Relaxed structures from a DFT study of interstitial H in amorphous In-Zn oxide (In:Zn = 5:1)

They can include metastable forms and reference structures, such as a clean host or a free molecule. Learned potentials proposed many of the starting structures, and made any amorphous part.

A periodic cell (In60O102Zn12), relaxed in r2SCAN:
174
Lattice="13.2563 0 0 0 13.2563 0 0 0 13.2563" pbc="T T T"
In 11.542 10.116 0.02
O 3.198 12.448 0.049
O 2.37 2.066 0.082
In 7.99 5.56 0.064
O 9.97 1.592 0.203
In 11.932 6.205 0.2
In 0.92 3.584 0.686
O 10.658 12 0.665
O 2.965 9.752 0.809
In 11.821 0.678 0.934
O 11.365 8.14 0.927
O 7.173 7.321 1.008
In 4.138 1.156 1.127
In 4.085 5.223 1.133
O 9.797 6.016 1.07
O 0.622 13.121 1.132
O 7.713 3.7 1.22
Zn 9.332 8.178 1.315
O 13.16 10.091 1.348
In 1.559 11.277 1.257
In 6.264 11.151 1.495
O 3.078 7.073 1.566
O 13.002 2.303 1.86
In 9.222 2.336 2.04
O 4.773 3.157 1.951
O 2.321 4.347 1.97
O 12.963 5.226 1.974
O 5.238 12.899 2.332
Zn 1.431 6.047 2.645
O 10.523 0.683 2.745
O 5.448 9.452 2.69
O 7.883 11.7 2.685
In 12.353 8.673 2.796
In 3.254 8.959 2.76
In 10.02 11.747 2.771
O 2.937 1.222 2.866
In 0.87 0.779 3.039
O 5.013 5.855 3.012
O 10.529 9.753 2.992
In 6.504 3.687 3.059
In 6.684 7.099 3.05
O 1.015 7.891 3.066
O 7.555 1.857 3.224
O 10.282 3.781 3.157
In 9.624 5.775 3.186
O 8.663 7.768 3.154
O 2.469 11.017 3.231
In 12.326 3.701 3.336
In 3.31 3.352 3.556
O 12.783 12.416 3.57
O 7.629 5.295 3.801
In 6.944 13.244 3.757
In 3.776 12.766 4.044
O 11.2 7.088 4.089
O 2.381 5.28 4.404
O 12.941 1.882 4.476
In 6.154 9.768 4.632
In 11.426 0.39 4.736
In 9.722 8.723 4.702
In 0.813 11.2 4.655
O 5.088 3.615 4.753
In 4.014 6.526 4.778
O 3.124 8.429 4.795
O 5.492 11.687 4.845
O 12.961 9.36 4.923
O 10.213 12.008 4.85
O 1.875 13.042 4.892
Zn 1.212 7.968 5.021
O 5.885 7.745 5.123
O 12.55 4.58 5.248
O 2.237 2.708 5.253
O 8.051 9.873 5.284
O 4.77 0.825 5.466
O 7.826 0.042 5.65
In 0.946 1.18 6.134
O 8.143 3.648 6.12
In 1.303 4.483 6.106
In 11.755 6.442 6.077
O 10.587 1.703 6.245
In 6.215 4.511 6.204
O 9.576 6.987 6.252
O 0.859 6.58 6.4
In 8.963 11.429 6.386
In 3.791 2.275 6.594
Zn 11.664 3.31 6.562
O 10.291 9.67 6.642
O 12.668 13.026 6.644
In 8.5 1.751 6.748
O 1.176 10.697 6.671
In 5.91 12.822 6.715
O 4.434 5.996 6.767
In 12.39 9.744 6.973
O 0.09 2.724 7.315
In 8.986 5.162 7.279
In 5.769 7.54 7.375
O 11.028 4.873 7.535
O 7.065 5.905 7.477
O 5.172 3.371 7.653
O 12.101 7.798 7.69
O 7.292 11.599 7.738
O 2.502 0.982 7.76
O 2.443 3.854 7.794
In 2.853 10.308 7.811
O 4.468 11.73 7.829
In 9.188 8.252 7.904
O 6.918 1.037 7.983
In 11.251 0.621 8.059
O 7.168 8.749 8.248
O 9.968 12.139 8.21
Zn 0.486 12.276 8.168
In 0.739 7.096 8.436
O 4.427 8.948 8.369
In 3.938 4.989 8.647
O 9.479 1.503 8.744
O 12.527 10.792 8.802
In 1.282 2.219 9.018
O 1.637 8.878 8.96
O 7.73 3.733 9.117
In 6.133 10.439 9.069
O 9.223 6.32 9.164
O 1.956 11.614 9.248
O 12.924 0.625 9.321
In 6.051 2.431 9.316
In 8.224 12.979 9.279
In 3.645 12.853 9.514
O 13.099 5.723 9.634
O 2.505 6.31 9.657
O 5.32 6.311 9.675
O 9.643 9.107 9.699
In 11.097 5.467 9.755
In 10.696 10.822 9.845
In 7.328 5.644 10.003
O 5.355 0.63 10.122
In 3.484 8.142 10.083
O 4.641 3.723 10.326
O 10.956 3.484 10.394
O 7.639 11.256 10.398
In 9.049 2.774 10.516
In 0.666 10.25 10.484
O 4.61 11.049 10.46
O 2.515 1.007 10.64
O 1.212 3.323 10.736
O 10.439 12.556 10.992
Zn 12.303 13.095 11.031
O 8.047 0.995 11.099
In 1.167 5.408 11.232
O 11.938 9.761 11.295
Zn 12.467 2.94 11.401
In 9.533 7.988 11.398
Zn 4.639 5.623 11.484
O 2.374 9.416 11.482
In 3.311 2.778 11.592
O 10.819 6.431 11.63
O 7.62 7.056 11.609
O 7.869 4.153 11.707
Zn 6.247 0.308 11.807
O 0.422 11.891 11.793
O 4.294 7.611 12.008
Zn 7.666 10.559 12.163
O 12.731 1.271 12.314
In 1.502 0.325 12.411
O 2.972 4.84 12.396
In 3.959 10.663 12.357
O 12.892 4.442 12.58
O 0.64 6.968 12.561
In 9.202 13.11 12.609
O 5.236 1.798 12.7
Zn 6.091 7.936 12.799
O 9.195 9.459 12.905
Zn 6.463 3.258 12.973
O 5.922 9.965 13.016
O 5.701 5.13 13.062
In 2.332 7.954 13.089
O 7.252 12.383 13.084
